Relaxed structures: I4mm BaSrTi2O6(110) [perovskite (100)] on P63/mmc CuScO2(11-20)

2 cells of BaSrTi2O6(110) on 1 of CuScO2(11-20), with [1-11] along [1-100]; the film is strained by +1.8% and −0.5% in the plane and +0.1% along its normal. The learned potential PET-MAD placed the film on the substrate, for up to three pairs of terminations. DFT then relaxed up to 6 Å on each side of the interface, with the rest of the substrate held and the rest of the film rigid, and the same atoms of each slab alone.

The interface (10 Ba, 24 Cu, 108 O, 24 Sc, 10 Sr and 20 Ti atoms), relaxed in r2SCAN+rVV10:
196
Lattice="5.5636 0 0 0 11.3781 0 0 0 51.2" pbc="T T F"
O 1.075 1.029 6.866
O 1.072 4.646 6.876
O 4.488 6.72 6.87
O 4.487 10.335 6.876
Cu 1.067 2.837 7.006
Sc 2.779 5.684 6.986
Cu 4.499 8.527 7.009
Sc 2.78 11.372 6.986
Sc 5.561 5.685 8.3
Sc 5.562 11.375 8.298
O 3.709 1.027 8.415
O 3.707 4.657 8.42
O 1.852 6.717 8.416
O 1.853 10.347 8.42
Cu 3.661 2.841 8.468
Cu 1.897 8.531 8.469
O 0.929 1.013 10.004
Cu 0.94 2.843 9.986
O 0.928 4.675 10.007
O 4.634 6.702 10.005
Cu 4.628 8.533 9.985
O 4.635 10.365 10.005
Sc 2.781 0.001 10.056
Sc 2.781 5.688 10.056
Sc 0 0 11.6
O 3.709 1.02 11.6
Cu 3.709 2.845 11.6
O 3.709 4.669 11.6
Sc 0 5.689 11.6
O 1.855 6.709 11.6
Cu 1.855 8.534 11.6
O 1.855 10.358 11.6
Sc 2.782 0 13.206
O 0.927 1.02 13.206
Cu 0.927 2.845 13.206
O 0.927 4.669 13.206
Sc 2.782 5.689 13.206
O 4.636 6.709 13.206
Cu 4.636 8.534 13.206
O 4.636 10.358 13.206
Sc 0 0 14.812
O 3.709 1.02 14.812
Cu 3.709 2.845 14.812
O 3.709 4.669 14.812
Sc 0 5.689 14.812
O 1.855 6.709 14.812
Cu 1.855 8.534 14.812
O 1.855 10.358 14.812
Sc 2.782 0 16.418
O 0.927 1.02 16.418
Cu 0.927 2.845 16.418
O 0.927 4.669 16.418
Sc 2.782 5.689 16.418
O 4.636 6.709 16.418
Cu 4.636 8.534 16.418
O 4.636 10.358 16.418
Sc 0 0 18.024
O 3.709 1.02 18.024
Cu 3.709 2.845 18.024
O 3.709 4.669 18.024
Sc 0 5.689 18.024
O 1.855 6.709 18.024
Cu 1.855 8.534 18.024
O 1.855 10.358 18.024
Sc 2.799 0.002 19.59
O 0.95 1.035 19.579
Cu 0.93 2.854 19.628
Cu 4.636 8.518 19.622
O 4.646 10.338 19.586
O 0.909 4.677 19.654
Sc 2.766 5.681 19.666
O 4.621 6.693 19.654
O 1.873 10.31 21.136
Sc 0.035 0.005 21.172
O 3.751 1.028 21.155
Sc 5.528 5.68 21.241
Cu 3.715 2.854 21.259
O 3.668 4.683 21.31
O 1.827 6.676 21.309
Cu 1.846 8.496 21.256
O 1.018 1.017 22.675
Cu 0.923 2.833 22.732
O 4.721 10.332 22.749
Sc 2.837 11.27 22.721
Cu 4.648 8.524 22.778
O 0.903 4.659 22.894
O 4.574 6.706 22.891
Sc 2.726 5.73 22.992
Cu 3.915 2.865 23.888
O 3.803 1.051 24.2
Sc 0.116 0.017 24.364
Sc 5.518 5.652 24.377
Cu 1.837 8.642 24.37
O 2.006 10.5 24.382
O 3.753 4.59 24.509
O 1.658 6.759 24.562
O 0.968 1.414 25.571
Ti 2.632 0.878 25.724
O 5.366 10.201 25.946
O 0.164 4.974 26.326
O 3.377 2.404 26.595
Ti 4.038 4.174 26.58
O 5.269 7.632 26.602
Ti 1.374 6.81 26.716
O 2.534 8.22 26.672
Ti 4.137 9.278 26.78
O 2.84 5.438 26.904
O 3.054 10.981 26.957
Ba 1.405 3.775 28.509
O 4.317 3.896 28.524
O 1.245 6.677 28.603
O 4.305 9.36 28.611
Ba 1.378 9.737 28.552
O 1.201 1.035 28.75
Sr 4.196 1.131 28.664
Sr 4.172 6.694 28.771
Ti 1.387 1.142 30.534
O 2.821 2.408 30.51
O 2.784 5.223 30.53
O 2.765 8.066 30.539
O 2.813 10.913 30.533
O 0.017 2.479 30.647
Ti 4.197 3.942 30.595
O 5.55 5.258 30.611
Ti 1.372 6.805 30.597
O 0.021 8.095 30.645
Ti 4.186 9.643 30.634
O 5.535 10.905 30.633
Sr 1.383 3.943 32.55
Sr 1.383 9.632 32.55
O 1.38 0.975 32.555
Ba 4.16 1.059 32.55
O 4.148 3.825 32.555
O 1.38 6.663 32.555
Ba 4.16 6.748 32.55
O 4.148 9.514 32.555
Ti 1.377 1.125 34.523
O 0 2.386 34.535
O 2.768 2.376 34.544
Ti 4.158 3.97 34.52
O 2.782 5.232 34.519
O 5.55 5.221 34.511
Ti 1.377 6.814 34.523
O 0 8.075 34.535
O 2.768 8.065 34.544
Ti 4.158 9.659 34.52
O 2.782 10.921 34.519
O 5.55 10.91 34.511
O 1.366 0.981 36.503
Sr 4.165 1.099 36.498
O 4.162 3.819 36.503
Ba 1.378 3.904 36.498
O 1.366 6.67 36.503
Sr 4.165 6.788 36.498
O 4.162 9.508 36.503
Ba 1.378 9.593 36.498
Ti 1.377 1.125 38.468
O 0 2.387 38.467
O 2.768 2.376 38.459
Ti 4.158 3.969 38.471
O 2.781 5.231 38.484
O 5.55 5.221 38.492
Ti 1.377 6.814 38.468
O 0 8.076 38.467
O 2.768 8.065 38.459
Ti 4.158 9.658 38.471
O 2.781 10.92 38.484
O 5.55 10.91 38.492
O 1.38 0.943 40.42
Ba 4.162 1.059 40.395
O 4.154 3.838 40.426
Sr 1.378 3.953 40.404
O 1.38 6.633 40.42
Ba 4.162 6.748 40.395
O 4.154 9.527 40.426
Sr 1.378 9.642 40.404
Ti 1.377 1.106 42.442
O 0.003 2.422 42.393
O 2.753 2.421 42.394
Ti 4.158 3.943 42.441
O 2.779 5.261 42.439
O 5.54 5.261 42.438
Ti 1.377 6.795 42.442
O 0.003 8.111 42.393
O 2.753 8.11 42.394
Ti 4.158 9.632 42.441
O 2.779 10.95 42.439
O 5.54 10.95 42.438
Sr 4.16 1.115 44.058
Sr 4.16 6.804 44.058
O 1.379 1.016 44.334
O 4.16 3.749 44.33
Ba 1.379 3.917 44.34
O 1.379 6.705 44.334
O 4.16 9.438 44.33
Ba 1.379 9.606 44.34

The strained slab of I4mm BaSrTi2O6(110) [perovskite (100)] alone (10 Ba, 60 O, 10 Sr and 20 Ti atoms), relaxed in r2SCAN+rVV10:
100
Lattice="5.5636 0 0 0 11.3781 0 0 0 30.72" pbc="T T F"
O -0.001 2.319 6.54
O 2.763 2.319 6.542
O 2.806 5.198 6.532
O 5.521 5.196 6.53
O 0.002 8.008 6.539
O 2.765 8.008 6.543
O 2.81 10.886 6.532
O 5.525 10.886 6.529
Ti 1.381 1.129 6.636
Ti 4.164 3.988 6.633
Ti 1.383 6.818 6.636
Ti 4.167 9.677 6.633
Sr 4.162 1.088 8.337
Sr 4.165 6.777 8.337
Ba 1.382 3.891 8.421
Ba 1.385 9.58 8.421
O 1.38 0.971 8.487
O 4.165 3.807 8.484
O 1.379 6.66 8.487
O 4.169 9.496 8.484
O 0.008 2.383 10.449
O 2.76 2.381 10.444
O 0.009 8.072 10.45
O 2.761 8.07 10.443
Ti 1.383 1.134 10.471
Ti 4.165 3.976 10.474
O 2.782 5.219 10.467
O 5.548 5.217 10.473
Ti 1.384 6.823 10.471
Ti 4.166 9.665 10.474
O 2.784 10.908 10.466
O 5.55 10.906 10.474
O 1.386 0.969 12.414
Ba 4.166 1.054 12.409
O 4.154 3.82 12.414
Sr 1.389 3.938 12.409
O 1.386 6.658 12.414
Ba 4.166 6.743 12.409
O 4.154 9.509 12.414
Sr 1.389 9.627 12.409
Ti 1.383 1.12 14.382
O 0.006 2.381 14.394
O 2.774 2.371 14.403
Ti 4.164 3.965 14.378
O 2.788 5.227 14.378
O 5.556 5.216 14.37
Ti 1.383 6.809 14.382
O 0.006 8.07 14.394
O 2.774 8.06 14.403
Ti 4.164 9.653 14.378
O 2.788 10.916 14.378
O 5.556 10.905 14.37
O 1.372 0.975 16.362
Sr 4.171 1.094 16.357
O 4.168 3.814 16.362
Ba 1.384 3.898 16.357
O 1.372 6.664 16.362
Sr 4.171 6.783 16.357
O 4.168 9.503 16.362
Ba 1.384 9.588 16.357
Ti 1.383 1.12 18.326
O 0.006 2.382 18.326
O 2.774 2.371 18.318
Ti 4.164 3.964 18.33
O 2.787 5.226 18.342
Ti 1.383 6.809 18.326
O 0.006 8.071 18.326
O 2.774 8.06 18.318
Ti 4.164 9.653 18.33
O 2.787 10.915 18.342
O 5.556 5.215 18.351
O 5.556 10.905 18.351
O 1.386 0.938 20.279
Ba 4.168 1.054 20.254
O 4.16 3.833 20.285
Sr 1.384 3.948 20.263
O 1.386 6.627 20.279
Ba 4.168 6.743 20.254
O 4.16 9.521 20.285
Sr 1.384 9.637 20.263
Ti 1.383 1.101 22.301
O 0.009 2.417 22.252
O 2.76 2.416 22.253
Ti 4.164 3.938 22.3
O 2.785 5.256 22.298
O 5.546 5.256 22.297
Ti 1.383 6.79 22.301
O 0.009 8.106 22.252
O 2.76 8.105 22.253
Ti 4.164 9.627 22.3
O 2.785 10.945 22.298
O 5.546 10.945 22.297
Sr 4.166 1.11 23.916
Sr 4.166 6.799 23.916
O 1.385 1.01 24.193
O 4.166 3.744 24.189
Ba 1.385 3.912 24.199
O 1.385 6.699 24.193
O 4.166 9.433 24.189
Ba 1.385 9.601 24.199

The interface (10 Ba, 24 Cu, 108 O, 24 Sc, 10 Sr and 20 Ti atoms), relaxed in r2SCAN+rVV10:
196
Lattice="5.5636 0 0 0 11.3781 0 0 0 50.4" pbc="T T F"
O 1.075 1.029 6.563
O 1.072 4.646 6.572
O 4.488 6.72 6.566
O 4.487 10.335 6.572
Cu 1.067 2.837 6.703
Sc 2.779 5.684 6.682
Cu 4.499 8.527 6.705
Sc 2.78 11.372 6.682
Sc 5.561 5.685 7.996
Sc 5.562 11.375 7.994
O 3.709 1.027 8.111
O 3.707 4.657 8.116
O 1.852 6.717 8.113
O 1.853 10.347 8.116
Cu 3.661 2.841 8.165
Cu 1.897 8.531 8.165
O 0.929 1.013 9.7
Cu 0.94 2.843 9.682
O 0.928 4.675 9.703
O 4.634 6.702 9.702
Cu 4.628 8.533 9.681
O 4.635 10.365 9.702
Sc 2.781 0.001 9.752
Sc 2.781 5.688 9.752
Sc 0 0 11.296
O 3.709 1.02 11.296
Cu 3.709 2.845 11.296
O 3.709 4.669 11.296
Sc 0 5.689 11.296
O 1.855 6.709 11.296
Cu 1.855 8.534 11.296
O 1.855 10.358 11.296
Sc 2.782 0 12.902
O 0.927 1.02 12.902
Cu 0.927 2.845 12.902
O 0.927 4.669 12.902
Sc 2.782 5.689 12.902
O 4.636 6.709 12.902
Cu 4.636 8.534 12.902
O 4.636 10.358 12.902
Sc 0 0 14.508
O 3.709 1.02 14.508
Cu 3.709 2.845 14.508
O 3.709 4.669 14.508
Sc 0 5.689 14.508
O 1.855 6.709 14.508
Cu 1.855 8.534 14.508
O 1.855 10.358 14.508
Sc 2.782 0 16.114
O 0.927 1.02 16.114
Cu 0.927 2.845 16.114
O 0.927 4.669 16.114
Sc 2.782 5.689 16.114
O 4.636 6.709 16.114
Cu 4.636 8.534 16.114
O 4.636 10.358 16.114
Sc 0 0 17.72
O 3.709 1.02 17.72
Cu 3.709 2.845 17.72
O 3.709 4.669 17.72
Sc 0 5.689 17.72
O 1.855 6.709 17.72
Cu 1.855 8.534 17.72
O 1.855 10.358 17.72
O 0.93 1.024 19.318
Cu 0.924 2.843 19.313
O 0.922 4.662 19.317
Sc 2.779 5.687 19.331
O 4.635 6.713 19.318
Cu 4.639 8.532 19.313
O 4.643 10.352 19.317
Sc 2.786 11.376 19.331
O 3.728 1.014 20.907
O 3.714 4.669 20.907
Sc 5.558 5.687 20.892
O 1.838 6.703 20.907
O 1.852 10.358 20.908
Sc 0.008 11.376 20.892
Cu 3.708 2.842 20.956
Cu 1.861 8.531 20.958
O 0.937 1.034 22.526
Cu 0.974 2.836 22.459
O 0.916 4.638 22.52
O 4.629 6.723 22.526
Cu 4.589 8.525 22.458
O 4.651 10.327 22.519
Sc 2.772 5.686 22.572
Sc 2.795 11.376 22.571
Cu 3.539 2.844 23.805
Cu 2.031 8.533 23.798
O 3.804 1.035 24.018
O 3.755 4.654 24.045
Sc 5.556 5.674 24.023
O 1.764 6.725 24.018
O 1.813 10.343 24.045
Sc 0.012 11.362 24.022
O 0.012 5.653 26.053
O 5.554 11.341 26.053
Sr 2.793 0.042 26.246
O 2.69 2.72 26.235
Ba 5.531 2.838 26.198
Sr 2.784 5.731 26.247
O 2.886 8.409 26.235
Ba 0.049 8.527 26.198
Ti 2.767 2.896 28.048
Ti 2.813 8.585 28.047
Ti 0.004 0.045 28.13
O 1.358 1.339 28.11
O 4.203 1.353 28.094
O 1.369 4.212 28.098
O 4.17 4.203 28.07
Ti 0.012 5.734 28.131
O 1.372 7.04 28.091
O 4.217 7.03 28.114
O 1.404 9.893 28.067
O 4.205 9.9 28.102
Ba 2.788 0 30.085
O 2.773 2.769 30.093
Sr 0.001 2.888 30.092
O 0.007 5.601 30.062
Ba 2.79 5.69 30.085
O 2.788 8.458 30.093
Sr 0.014 8.578 30.093
O 0.009 11.29 30.061
Ti 0.005 0.07 32.033
O 4.192 1.332 32.046
Ti 2.787 2.915 32.03
O 1.41 4.177 32.029
O 4.178 4.166 32.022
Ti 0.005 5.759 32.033
O 4.192 7.021 32.046
Ti 2.787 8.604 32.03
O 1.41 9.866 32.029
O 4.178 9.855 32.022
O 1.397 1.321 32.054
O 1.397 7.011 32.054
Sr 2.793 0.044 34.008
Ba 0.007 2.849 34.009
O 2.791 2.764 34.013
O 5.558 5.615 34.013
Sr 2.793 5.733 34.008
Ba 0.007 8.538 34.009
O 2.791 8.454 34.013
O 5.558 11.304 34.013
Ti 0.005 0.071 35.978
O 1.396 1.322 35.97
O 4.192 1.333 35.978
Ti 2.787 2.915 35.981
O 1.41 4.176 35.994
O 4.178 4.166 36.002
Ti 0.005 5.76 35.978
O 1.396 7.011 35.97
O 4.192 7.022 35.978
Ti 2.787 8.604 35.981
O 1.41 9.865 35.994
O 4.178 9.855 36.002
Ba 2.789 0.005 37.957
O 2.776 2.77 37.961
Sr 0.011 2.889 37.956
O 0.009 5.609 37.961
Ba 2.789 5.694 37.957
O 2.776 8.46 37.961
Sr 0.011 8.578 37.956
O 0.009 11.298 37.961
Ti 0.005 0.082 39.896
O 1.383 1.326 39.929
O 4.194 1.328 39.924
Ti 2.786 2.924 39.893
O 1.406 4.165 39.902
O 4.172 4.162 39.897
Ti 0.005 5.771 39.896
O 1.383 7.015 39.929
O 4.194 7.017 39.924
Ti 2.786 8.613 39.893
O 1.406 9.854 39.902
O 4.172 9.851 39.897
Ba 0.007 2.847 41.943
O 2.79 2.76 41.884
O 0.004 5.61 41.881
O 2.79 8.449 41.884
Ba 0.007 8.536 41.943
O 0.004 11.299 41.881
Sr 2.788 0.046 42.023
Sr 2.788 5.735 42.023
Ti 0.005 0.08 43.734
Ti 2.787 2.939 43.738
Ti 0.005 5.769 43.734
Ti 2.787 8.628 43.738
O 1.389 1.271 43.836
O 4.189 1.27 43.837
O 1.432 4.148 43.847
O 1.389 6.96 43.836
O 4.189 6.959 43.837
O 1.432 9.837 43.847
O 4.148 4.147 43.852
O 4.148 9.836 43.852

The strained slab of I4mm BaSrTi2O6(110) [perovskite (100)] alone (10 Ba, 60 O, 10 Sr and 20 Ti atoms), relaxed in r2SCAN+rVV10:
100
Lattice="5.5636 0 0 0 11.3781 0 0 0 30.72" pbc="T T F"
O 2.79 2.698 6.522
Ba 0.008 2.849 6.516
O 0.002 5.649 6.518
O 2.79 8.386 6.522
Ba 0.007 8.538 6.516
O 5.561 11.339 6.518
Sr 2.794 0.047 6.793
Sr 2.791 5.736 6.793
Ti 0.008 0.042 8.412
Ti 2.789 2.878 8.413
O 1.406 4.202 8.42
O 4.17 4.202 8.425
Ti 0.008 5.731 8.412
Ti 2.788 8.567 8.413
O 1.406 9.892 8.419
O 4.17 9.89 8.425
O 1.382 1.363 8.46
O 4.195 1.366 8.467
O 1.382 7.053 8.461
O 4.195 7.054 8.466
O 2.781 2.778 10.425
O 0.009 5.582 10.431
O 2.781 8.467 10.425
O 0.009 11.271 10.431
Sr 0.007 2.887 10.452
Ba 2.789 5.684 10.464
Sr 0.006 8.576 10.452
Ba 2.789 11.373 10.464
Ti 0.005 0.064 12.383
O 1.397 1.315 12.404
O 4.192 1.326 12.396
Ti 2.787 2.909 12.38
O 1.41 4.171 12.38
O 4.178 4.16 12.372
Ti 0.005 5.753 12.383
O 1.397 7.005 12.404
O 4.192 7.015 12.396
Ti 2.787 8.598 12.38
O 4.178 9.849 12.372
O 1.41 9.86 12.38
Sr 2.793 0.038 14.358
Ba 0.007 2.843 14.359
O 2.791 2.758 14.363
O 5.558 5.609 14.363
Sr 2.793 5.727 14.358
O 2.791 8.447 14.363
Ba 0.007 8.532 14.359
O 5.558 11.298 14.363
Ti 0.005 0.065 16.328
O 1.396 1.316 16.32
O 4.192 1.327 16.328
Ti 2.787 2.909 16.331
O 1.41 4.17 16.344
Ti 0.005 5.754 16.328
O 1.396 7.005 16.32
O 4.192 7.016 16.328
Ti 2.787 8.598 16.331
O 1.41 9.859 16.344
O 4.178 4.16 16.352
O 4.178 9.849 16.352
O 2.776 2.764 18.311
Sr 0.011 2.883 18.306
O 0.009 5.603 18.311
Ba 2.789 5.688 18.307
O 2.776 8.454 18.311
Sr 0.011 8.572 18.306
O 0.009 11.292 18.311
Ba 2.789 11.377 18.307
Ti 0.005 0.076 20.246
Ti 2.786 2.918 20.243
O 4.172 4.156 20.247
Ti 0.005 5.765 20.246
Ti 2.786 8.607 20.243
O 4.172 9.845 20.247
O 1.383 1.32 20.279
O 4.194 1.322 20.274
O 1.406 4.159 20.253
O 1.383 7.009 20.279
O 4.194 7.011 20.274
O 1.406 9.848 20.253
O 2.79 2.754 22.234
O 0.004 5.604 22.231
O 2.79 8.443 22.234
O 0.004 11.293 22.231
Ba 0.007 2.841 22.293
Ba 0.007 8.53 22.293
Sr 2.788 0.04 22.373
Sr 2.788 5.729 22.373
Ti 0.005 0.074 24.084
Ti 2.787 2.933 24.088
Ti 0.005 5.763 24.084
Ti 2.787 8.622 24.088
O 1.389 1.265 24.186
O 4.189 1.264 24.187
O 1.432 4.142 24.198
O 4.148 4.141 24.202
O 1.389 6.954 24.186
O 4.189 6.953 24.187
O 1.432 9.831 24.198
O 4.148 9.831 24.202
